Relaxed structures: Fm-3m HfO2(111) on R-3m Ca2PI(0001)

8 cells of HfO2(111) on 6 of Ca2PI(0001), with [10-1] along [1-100]; the film is strained by +4.3% and +4.3% in the plane and −4.4% along its normal. The learned potential PET-MAD placed the film on the substrate, for up to three pairs of terminations. DFT then relaxed up to 6 Å on each side of the interface, with the rest of the substrate held and the rest of the film rigid, and the same atoms of each slab alone.

The interface (36 Ca, 56 Hf, 18 I, 112 O and 18 P atoms), relaxed in r2SCAN+rVV10:
240
Lattice="-6.4335 -3.7144 0 6.4335 -11.1432 0 0 0 56" pbc="T T F"
I 4.163 -9.979 6.838
I 2.019 -6.265 6.838
I -0.126 -2.55 6.838
Ca 4.15 -7.512 8.884
Ca 2.006 -3.798 8.884
Ca -0.139 -0.083 8.884
Ca 2.249 -11.088 9.063
Ca 0.105 -7.373 9.063
Ca -2.04 -3.659 9.063
P 0.001 -12.382 10.27
P -2.144 -8.668 10.27
P -4.289 -4.954 10.27
P 2.139 -8.674 10.505
P -0.006 -4.959 10.505
P -2.151 -1.245 10.505
Ca -0.055 -9.94 11.746
Ca -2.2 -6.225 11.746
Ca -4.344 -2.511 11.746
Ca 4.337 -9.881 11.826
Ca 2.193 -6.166 11.826
Ca 0.048 -2.452 11.826
I 2.144 -11.143 14.059
I 0 -7.429 14.059
I 4.289 -7.429 14.059
I -2.145 -3.714 14.059
I 2.144 -3.714 14.059
I 0 0 14.059
Ca 0 -12.381 16.342
Ca -2.144 -8.667 16.342
Ca 2.144 -8.667 16.342
Ca -4.289 -4.952 16.342
Ca 0 -4.952 16.342
Ca -2.145 -1.238 16.342
P 0 -9.905 17.749
P 4.289 -9.905 17.749
P -2.144 -6.191 17.749
P 2.144 -6.191 17.749
P -4.289 -2.476 17.749
P 0 -2.476 17.749
Ca 2.144 -11.143 19.156
Ca 0 -7.429 19.156
Ca 4.289 -7.429 19.156
Ca -2.145 -3.714 19.156
Ca 2.144 -3.714 19.156
Ca 0 0 19.156
I 0 -12.381 21.439
I -2.144 -8.667 21.439
I 2.144 -8.667 21.439
I -4.289 -4.952 21.439
I 0 -4.952 21.439
I -2.145 -1.238 21.439
Ca 0.023 -9.908 23.737
Ca 4.254 -9.925 23.684
Ca -2.099 -6.194 23.719
Ca 2.116 -6.235 23.678
Ca -4.244 -2.454 23.727
Ca -0.018 -2.504 23.675
P 0.011 -14.85 25
P -2.14 -11.148 25.032
P -4.261 -7.457 24.998
P 2.142 -11.171 25.2
P -0.03 -7.466 25.17
P -2.129 -3.715 25.181
Ca -4.336 -5.002 26.366
Ca -0.085 -12.446 26.457
Ca -2.25 -8.741 26.492
Ca 0.112 -4.939 26.543
Ca 2.218 -8.641 26.551
Ca -2.019 -1.167 26.583
I 0.244 -2.452 28.464
I 4.329 -9.747 28.629
I 2.067 -6.337 28.623
O -0.661 -7.492 30.661
O 1.8 -12.303 30.813
O 6.14 -11.094 30.772
O -3.791 -8.06 30.907
O -0.996 -10.531 31.108
O -3.897 -4.784 31.123
O 2.202 -8.95 31.238
O -0.568 -3.088 31.359
Hf 1.011 -10.657 31.636
Hf 1.585 -2.854 31.634
Hf 1.295 -14.068 31.738
Hf -2.003 -8.566 31.728
Hf 0.993 -7.152 31.801
Hf 4.248 -8.483 31.882
Hf -1.415 -1.164 31.943
Hf -1.926 -4.61 31.989
O 3.158 -6.735 32.286
O -0.029 -5.453 32.434
O -2.939 -2.76 32.362
O -0.125 -12.557 32.514
O 4.017 -10.531 32.46
O -2.592 -6.548 32.578
O 0.096 -8.718 32.689
O 0.438 -1.192 32.745
O 1.51 -3.468 33.542
O 1.523 -10.808 33.563
O -2.123 -8.722 33.882
O 4.237 -8.45 33.938
O -5.002 -2.908 33.91
O 1.319 -6.808 34.046
O -1.872 -4.511 33.999
O -1.859 -1.24 34.09
Hf 3.416 -10.45 34.523
Hf 3.304 -6.688 34.533
Hf 0.248 -4.859 34.519
Hf 0.299 -12.269 34.587
Hf -3.079 -6.851 34.595
Hf -3.057 -2.891 34.558
Hf 0.14 -8.523 34.706
Hf 0.211 -1.046 34.736
O -0.665 -10.453 35.213
O 5.622 -10.379 35.21
O -0.936 -6.775 35.201
O -4.135 -5.018 35.2
O 2.347 -12.24 35.328
O 2.182 -8.847 35.27
O 2.322 -4.851 35.343
O -0.439 -2.983 35.297
O 0.228 -12.313 36.749
O 3.445 -10.456 36.749
O 0.228 -8.599 36.749
O -2.989 -6.742 36.749
O 3.445 -6.742 36.749
O 0.228 -4.885 36.749
O -2.989 -3.027 36.749
O 0.228 -1.17 36.749
Hf 2.374 -12.312 37.403
Hf -0.843 -10.455 37.403
Hf 5.591 -10.455 37.403
Hf 2.374 -8.598 37.403
Hf -0.843 -6.741 37.403
Hf -4.06 -4.884 37.403
Hf 2.374 -4.884 37.403
Hf -0.843 -3.027 37.403
O 1.301 -10.457 38.056
O -1.916 -8.6 38.056
O 4.517 -8.6 38.056
O 1.301 -6.743 38.056
O -1.916 -4.885 38.056
O -5.133 -3.028 38.056
O 1.3 -3.028 38.056
O -1.916 -1.171 38.056
O 2.372 -12.313 39.529
O -0.844 -10.456 39.529
O 5.589 -10.456 39.529
O 2.373 -8.599 39.529
O -0.844 -6.742 39.529
O -4.061 -4.885 39.529
O 2.373 -4.885 39.529
O -0.844 -3.027 39.529
Hf 1.302 -10.455 40.182
Hf -1.915 -8.598 40.182
Hf 4.518 -8.598 40.182
Hf 1.302 -6.741 40.182
Hf -1.915 -4.884 40.182
Hf -5.132 -3.027 40.182
Hf 1.302 -3.027 40.182
Hf -1.915 -1.169 40.182
O 0.228 -12.314 40.836
O 3.445 -10.457 40.836
O 0.228 -8.6 40.836
O -2.989 -6.743 40.836
O 3.445 -6.743 40.836
O 0.228 -4.885 40.836
O -2.989 -3.028 40.836
O 0.228 -1.171 40.836
O 1.3 -10.456 42.308
O -1.917 -8.599 42.308
O 4.517 -8.599 42.308
O 1.3 -6.742 42.308
O -1.917 -4.885 42.308
O -5.133 -3.027 42.308
O 1.3 -3.027 42.308
O -1.917 -1.17 42.308
Hf 0.229 -12.312 42.962
Hf 3.446 -10.455 42.962
Hf 0.229 -8.598 42.962
Hf -2.987 -6.741 42.962
Hf 3.446 -6.741 42.962
Hf 0.229 -4.884 42.962
Hf -2.987 -3.027 42.962
Hf 0.229 -1.169 42.962
O 2.373 -12.314 43.615
O -0.844 -10.457 43.615
O 5.59 -10.457 43.615
O 2.373 -8.6 43.615
O -0.844 -6.743 43.615
O -4.061 -4.885 43.615
O 2.373 -4.885 43.615
O -0.844 -3.028 43.615
O 0.229 -12.316 45.102
O 3.446 -10.459 45.102
O 0.229 -8.601 45.102
O -2.988 -6.744 45.102
O 3.446 -6.744 45.102
O 0.229 -4.887 45.102
O -2.988 -3.03 45.102
O 0.229 -1.173 45.102
Hf 2.365 -12.314 45.758
Hf -0.852 -10.457 45.758
Hf 5.582 -10.457 45.758
Hf 2.365 -8.6 45.758
Hf -0.852 -6.742 45.758
Hf -4.069 -4.885 45.758
Hf 2.365 -4.885 45.758
Hf -0.852 -3.028 45.758
O 1.302 -10.459 46.434
O -1.915 -8.602 46.434
O 4.519 -8.602 46.434
O 1.302 -6.745 46.434
O -1.915 -4.887 46.434
O -5.131 -3.03 46.434
O 1.302 -3.03 46.434
O -1.915 -1.173 46.434
O 2.373 -12.315 47.837
O -0.844 -10.458 47.837
O 5.59 -10.458 47.837
O 2.373 -8.601 47.837
O -0.844 -6.744 47.837
O -4.06 -4.887 47.837
O 2.373 -4.887 47.837
O -0.844 -3.03 47.837
Hf 1.296 -10.465 48.504
Hf -1.921 -8.608 48.504
Hf 4.513 -8.608 48.504
Hf 1.296 -6.751 48.504
Hf -1.921 -4.894 48.504
Hf -5.137 -3.037 48.504
Hf 1.296 -3.037 48.504
Hf -1.921 -1.179 48.504
O 0.23 -12.313 49.214
O 3.447 -10.456 49.214
O 0.23 -8.599 49.214
O -2.987 -6.742 49.214
O 3.447 -6.742 49.214
O 0.23 -4.884 49.214
O -2.986 -3.027 49.214
O 0.23 -1.17 49.214

The strained slab of Fm-3m HfO2(111) alone (56 Hf and 112 O atoms), relaxed in r2SCAN+rVV10:
168
Lattice="-6.4335 -3.7144 0 6.4335 -11.1432 0 0 0 32" pbc="T T F"
O 6.077 -11.029 6.765
O -0.602 -7.456 6.765
O 1.859 -12.313 6.939
O -3.814 -8.159 6.94
O -0.956 -10.554 7.19
O 2.258 -8.912 7.233
O -3.93 -4.843 7.19
O -0.525 -3.09 7.232
Hf 1.283 -14.098 7.75
Hf 1.07 -10.634 7.664
Hf 1.559 -2.922 7.664
Hf -1.98 -8.553 7.75
Hf 1.035 -7.153 7.91
Hf -1.438 -1.151 7.91
Hf 4.292 -8.484 7.978
Hf -1.912 -4.638 7.978
O 3.191 -6.742 8.371
O -2.871 -2.813 8.37
O 4.001 -10.532 8.488
O 0.007 -5.409 8.487
O -0.122 -12.614 8.578
O -2.562 -6.594 8.579
O 0.164 -8.749 8.74
O 0.381 -1.195 8.74
O 1.538 -10.838 9.595
O 1.503 -3.429 9.595
O -2.084 -8.717 9.921
O -4.957 -2.947 9.92
O 4.243 -8.47 10.013
O -1.899 -4.586 10.013
O 1.327 -6.814 10.098
O -1.876 -1.236 10.098
Hf 0.325 -12.303 10.618
Hf 3.412 -10.475 10.559
Hf -3.055 -6.827 10.618
Hf 3.335 -6.674 10.576
Hf 0.252 -4.871 10.559
Hf -3.003 -2.905 10.575
Hf 0.135 -8.545 10.749
Hf 0.219 -1.068 10.749
O -0.663 -10.472 11.246
O 5.652 -10.41 11.241
O -0.924 -6.778 11.241
O -4.146 -5.054 11.246
O 2.172 -8.881 11.309
O -0.507 -3 11.309
O 2.352 -12.269 11.365
O 2.335 -4.85 11.365
O 0.233 -12.332 12.781
O 3.45 -10.475 12.781
O 0.233 -8.617 12.781
O -2.984 -6.76 12.781
O 3.45 -6.76 12.781
O 0.233 -4.903 12.781
O -2.984 -3.046 12.781
O 0.233 -1.189 12.781
Hf 2.379 -12.331 13.434
Hf -0.838 -10.474 13.434
Hf 5.596 -10.474 13.434
Hf 2.379 -8.617 13.434
Hf -0.838 -6.759 13.434
Hf -4.055 -4.902 13.434
Hf 2.379 -4.902 13.434
Hf -0.838 -3.045 13.434
O 1.305 -10.475 14.088
O -1.911 -8.618 14.088
O 4.522 -8.618 14.088
O 1.305 -6.761 14.088
O -1.911 -4.904 14.088
O -5.128 -3.047 14.088
O 1.305 -3.047 14.088
O -1.911 -1.189 14.088
O 2.377 -12.332 15.56
O -0.839 -10.475 15.56
O 5.594 -10.475 15.56
O 2.377 -8.617 15.56
O -0.839 -6.76 15.56
O -4.056 -4.903 15.56
O 2.377 -4.903 15.56
O -0.839 -3.046 15.56
Hf 1.307 -10.474 16.214
Hf -1.91 -8.617 16.214
Hf 4.523 -8.616 16.214
Hf 1.307 -6.759 16.214
Hf -1.91 -4.902 16.214
Hf -5.127 -3.045 16.214
Hf 1.307 -3.045 16.214
Hf -1.91 -1.188 16.214
O 0.233 -12.333 16.868
O 3.45 -10.475 16.868
O 0.233 -8.618 16.868
O -2.984 -6.761 16.868
O 3.45 -6.761 16.868
O 0.233 -4.904 16.868
O -2.984 -3.047 16.868
O 0.233 -1.189 16.868
O 1.305 -10.475 18.34
O -1.912 -8.617 18.34
O 4.522 -8.617 18.34
O 1.305 -6.76 18.34
O -1.912 -4.903 18.34
O -5.128 -3.046 18.34
O 1.305 -3.046 18.34
O -1.912 -1.189 18.34
Hf 0.234 -12.331 18.994
Hf 3.451 -10.474 18.994
Hf 0.234 -8.617 18.994
Hf -2.982 -6.759 18.994
Hf 3.451 -6.759 18.994
Hf 0.234 -4.902 18.994
Hf -2.982 -3.045 18.994
Hf 0.234 -1.188 18.994
O 2.378 -12.333 19.647
O -0.839 -10.475 19.647
O 5.594 -10.475 19.647
O 2.378 -8.618 19.647
O -0.839 -6.761 19.647
O -4.056 -4.904 19.647
O 2.378 -4.904 19.647
O -0.839 -3.047 19.647
O 0.234 -12.334 21.134
O 3.45 -10.477 21.134
O 0.234 -8.62 21.134
O -2.983 -6.763 21.134
O 3.45 -6.763 21.134
O 0.234 -4.905 21.134
O -2.983 -3.048 21.134
O 0.234 -1.191 21.134
Hf 2.37 -12.332 21.79
Hf -0.847 -10.475 21.79
Hf 5.587 -10.475 21.79
Hf 2.37 -8.618 21.79
Hf -0.847 -6.761 21.79
Hf -4.064 -4.904 21.79
Hf 2.37 -4.904 21.79
Hf -0.847 -3.046 21.79
O 1.307 -10.477 22.466
O -1.91 -8.62 22.466
O 4.524 -8.62 22.466
O 1.307 -6.763 22.466
O -1.91 -4.906 22.466
O -5.127 -3.049 22.466
O 1.307 -3.049 22.466
O -1.91 -1.191 22.466
O 2.378 -12.334 23.868
O -0.839 -10.477 23.868
O 5.595 -10.477 23.868
O 2.378 -8.62 23.868
O -0.839 -6.762 23.868
O -4.055 -4.905 23.868
O 2.378 -4.905 23.868
O -0.839 -3.048 23.868
Hf 1.301 -10.484 24.536
Hf -1.916 -8.627 24.536
Hf 4.518 -8.627 24.536
Hf 1.301 -6.769 24.536
Hf -1.916 -4.912 24.536
Hf -5.132 -3.055 24.536
Hf 1.301 -3.055 24.536
Hf -1.916 -1.198 24.536
O 0.235 -12.332 25.246
O 3.452 -10.474 25.246
O 0.235 -8.617 25.246
O -2.982 -6.76 25.246
O 3.452 -6.76 25.246
O 0.235 -4.903 25.246
O -2.982 -3.046 25.246
O 0.235 -1.188 25.246
